Relaxed structures: Pm-3m BaZrO3(110) on Imma SiB3(010)

2 cells of BaZrO3(110) on 1 of SiB3(010), with [1-10] along [001]; the film is strained by +4.5% and −0.4% in the plane and −1.3% along its normal. The learned potential PET-MAD placed the film on the substrate, for up to three pairs of terminations. DFT then relaxed up to 6 Å on each side of the interface, with the rest of the substrate held and the rest of the film rigid, and the same atoms of each slab alone.

The interface (96 B, 14 Ba, 42 O, 32 Si and 14 Zr atoms), relaxed in r2SCAN+rVV10:
198
Lattice="6.1996 0 0 0 8.3524 0 0 0 60.48" pbc="T T F"
Si 6.019 2.188 7.303
Si 3.727 2.213 7.708
Si 6.197 0.407 8.699
Si 3.08 4.143 8.657
B 3.143 0.926 9.192
B 6.157 3.218 9.187
B 3.129 7.538 9.323
B 6.153 4.951 9.356
B 1.695 0.028 9.662
B 1.396 4.169 9.667
B 4.74 4.168 9.77
B 4.545 8.35 9.768
B 2.136 1.465 10.611
B 0.97 2.712 10.609
B 0.944 5.649 10.58
B 5.238 5.648 10.644
B 2.117 6.888 10.569
B 4.059 6.876 10.636
B 4.071 1.456 10.673
B 5.23 2.706 10.689
B 1.428 4.192 11.486
B 1.664 8.346 11.48
B 4.812 4.184 11.575
B 4.476 8.328 11.569
B 3.067 0.897 12.034
B 0.03 3.274 12.034
B 0.025 5.107 12.035
B 3.06 7.417 12.024
Si 3.115 4.177 12.566
Si 6.176 8.349 12.562
Si 2.706 1.936 13.749
Si 0.394 2.24 13.749
Si 0.394 6.112 13.749
Si 2.706 6.417 13.749
Si 6.184 0 14.945
Si 3.116 4.176 14.945
B 3.084 0.926 15.47
B 0.016 3.25 15.47
B 0.016 5.103 15.47
B 3.084 7.426 15.47
B 1.681 0 16.015
B 4.488 0 15.95
B 1.419 4.176 16.015
B 4.812 4.176 15.95
B 2.137 1.463 16.904
B 4.062 1.463 16.864
B 0.963 2.713 16.904
B 5.237 2.713 16.864
B 0.963 5.639 16.904
B 5.237 5.639 16.864
B 2.137 6.89 16.904
B 4.062 6.89 16.864
B 1.712 0 17.818
B 4.519 0 17.753
B 1.388 4.176 17.818
B 4.781 4.176 17.753
B 3.116 0.926 18.298
B 6.184 3.25 18.298
B 6.184 5.103 18.298
B 3.116 7.426 18.298
Si 0.016 0 18.824
Si 3.084 4.176 18.824
Si 3.494 1.936 20.02
Si 5.806 2.24 20.02
Si 5.806 6.112 20.02
Si 3.494 6.417 20.02
Si 0.016 0 21.216
Si 3.084 4.176 21.216
B 3.116 0.926 21.741
B 6.184 3.25 21.741
B 6.184 5.103 21.741
B 3.116 7.426 21.741
B 1.712 0 22.221
B 1.388 4.176 22.221
B 4.519 0 22.286
B 4.781 4.176 22.286
B 2.137 1.463 23.135
B 0.963 2.713 23.135
B 0.963 5.639 23.135
B 2.137 6.89 23.135
B 4.062 1.463 23.175
B 5.237 2.713 23.175
B 5.237 5.639 23.175
B 4.062 6.89 23.175
B 1.681 0 24.024
B 1.419 4.176 24.024
B 4.488 0 24.089
B 4.812 4.176 24.089
B 3.084 0.926 24.569
B 0.016 3.25 24.569
B 0.016 5.103 24.569
B 3.084 7.426 24.569
Si 6.184 0 25.095
Si 3.116 4.176 25.095
Si 2.706 1.936 26.291
Si 0.394 2.24 26.291
Si 0.394 6.112 26.291
Si 2.706 6.417 26.291
Si 3.104 4.186 27.464
Si 6.16 8.352 27.511
B 3.057 0.914 28.02
B 0.007 3.27 27.957
B 0.005 5.123 28.019
B 3.054 7.427 28.072
B 4.798 4.185 28.444
B 4.465 0.006 28.531
B 1.411 4.188 28.52
B 1.649 0.007 28.601
B 5.219 2.693 29.312
B 2.122 1.476 29.44
B 4.034 1.48 29.391
B 0.949 2.697 29.373
B 5.204 5.641 29.409
B 0.964 5.64 29.46
B 2.104 6.926 29.53
B 4.047 6.923 29.481
B 4.715 4.124 30.229
B 1.427 4.139 30.327
B 4.515 0.08 30.364
B 1.655 0.075 30.459
B 6.157 3.374 30.568
B 3.098 0.984 30.819
B 6.157 5.036 30.806
B 3.102 7.471 30.934
Si 3.111 3.865 31.389
Si 6.137 0.124 31.566
Si 5.814 6.266 32.276
Si 3.384 6.042 32.45
O 6.037 1.18 32.932
O 0.339 5.84 33.727
Ba 1.658 3.753 34.496
Zr 4.872 1.561 34.627
Ba 1.709 7.865 34.611
O 4.75 3.648 34.709
Zr 4.705 5.751 34.79
O 4.572 7.885 34.898
O 3.103 1.665 35.928
O 0.113 1.593 35.995
O 3.038 5.651 36.063
O 6.119 5.788 36.33
Zr 1.691 1.602 37.529
O 1.662 7.868 37.532
O 1.578 3.658 37.599
Ba 4.764 3.675 37.577
Zr 1.606 5.756 37.572
Ba 4.764 7.846 37.606
O 0.08 1.585 39.022
O 3.179 1.585 39.022
O 0.08 5.762 39.022
O 3.179 5.762 39.022
Zr 4.729 1.585 40.485
Ba 1.63 3.674 40.485
O 4.729 3.674 40.485
Zr 4.729 5.762 40.485
Ba 1.63 7.85 40.485
O 4.729 7.85 40.485
O 0.08 1.585 41.949
O 3.179 1.585 41.949
O 0.08 5.762 41.949
O 3.179 5.762 41.949
Zr 1.63 1.585 43.412
O 1.63 3.674 43.412
Ba 4.729 3.674 43.412
Zr 1.63 5.762 43.412
O 1.63 7.85 43.412
Ba 4.729 7.85 43.412
O 0.08 1.585 44.875
O 3.179 1.585 44.875
O 0.08 5.762 44.875
O 3.179 5.762 44.875
Zr 4.729 1.585 46.339
Ba 1.63 3.674 46.339
O 4.729 3.674 46.339
Zr 4.729 5.762 46.339
Ba 1.63 7.85 46.339
O 4.729 7.85 46.339
O 0.08 1.585 47.802
O 3.179 1.585 47.802
O 0.08 5.762 47.802
O 3.179 5.762 47.802
Ba 4.751 3.673 49.237
Ba 4.751 7.849 49.237
Zr 1.679 1.587 49.282
O 1.607 3.675 49.283
Zr 1.679 5.763 49.282
O 1.607 7.851 49.283
O 6.093 1.584 50.537
O 6.093 5.76 50.537
O 3.005 1.587 50.878
O 3.005 5.763 50.878
Zr 5.024 1.586 52.183
Zr 5.024 5.762 52.183
Ba 1.75 3.676 52.263
O 4.569 3.675 52.294
Ba 1.75 7.853 52.263
O 4.569 7.852 52.294
O 0.417 1.586 53.238
O 0.417 5.763 53.238

The strained slab of Pm-3m BaZrO3(110) alone (14 Ba, 42 O and 14 Zr atoms), relaxed in r2SCAN+rVV10:
70
Lattice="6.1996 0 0 0 8.3524 0 0 0 33.6" pbc="T T F"
O 0.408 1.513 6.979
O 0.408 5.689 6.978
O 4.572 3.601 7.936
Ba 1.75 7.777 7.949
O 4.573 7.777 7.935
Zr 5.022 1.512 8.039
Ba 1.751 3.601 7.95
Zr 5.023 5.689 8.039
O 3.006 1.512 9.332
O 3.007 5.688 9.333
O 6.101 1.511 9.68
O 6.102 5.688 9.68
Zr 1.687 1.512 10.934
O 1.614 3.6 10.93
Zr 1.687 5.689 10.933
O 1.616 7.776 10.931
Ba 4.769 3.6 10.976
Ba 4.766 7.776 10.975
O 0.087 1.512 12.411
O 3.187 1.512 12.411
O 0.087 5.688 12.411
O 3.187 5.688 12.411
Zr 4.737 1.512 13.874
Ba 1.637 3.6 13.874
O 4.737 3.6 13.874
Zr 4.737 5.688 13.874
Ba 1.637 7.776 13.874
O 4.737 7.776 13.874
O 0.087 1.512 15.338
O 3.187 1.512 15.338
O 0.087 5.688 15.338
O 3.187 5.688 15.338
Zr 1.637 1.512 16.801
O 1.637 3.6 16.801
Ba 4.737 3.6 16.801
Zr 1.637 5.688 16.801
O 1.637 7.776 16.801
Ba 4.737 7.776 16.801
O 0.087 1.512 18.264
O 3.187 1.512 18.264
O 0.087 5.688 18.264
O 3.187 5.688 18.264
Zr 4.737 1.512 19.728
Ba 1.637 3.6 19.728
O 4.737 3.6 19.728
Zr 4.737 5.688 19.728
Ba 1.637 7.776 19.728
O 4.737 7.776 19.728
O 0.087 1.512 21.191
O 3.187 1.512 21.191
O 0.087 5.688 21.191
O 3.187 5.688 21.191
Ba 4.758 3.599 22.626
Ba 4.758 7.775 22.626
Zr 1.687 1.513 22.671
O 1.614 3.601 22.671
Zr 1.687 5.689 22.671
O 1.614 7.777 22.671
O 6.1 1.51 23.926
O 6.1 5.686 23.926
O 3.013 1.513 24.267
O 3.013 5.689 24.267
Zr 5.032 1.512 25.572
Zr 5.032 5.689 25.572
Ba 1.757 3.603 25.652
O 4.577 3.602 25.683
Ba 1.757 7.779 25.652
O 4.577 7.778 25.683
O 0.425 1.512 26.627
O 0.425 5.689 26.627
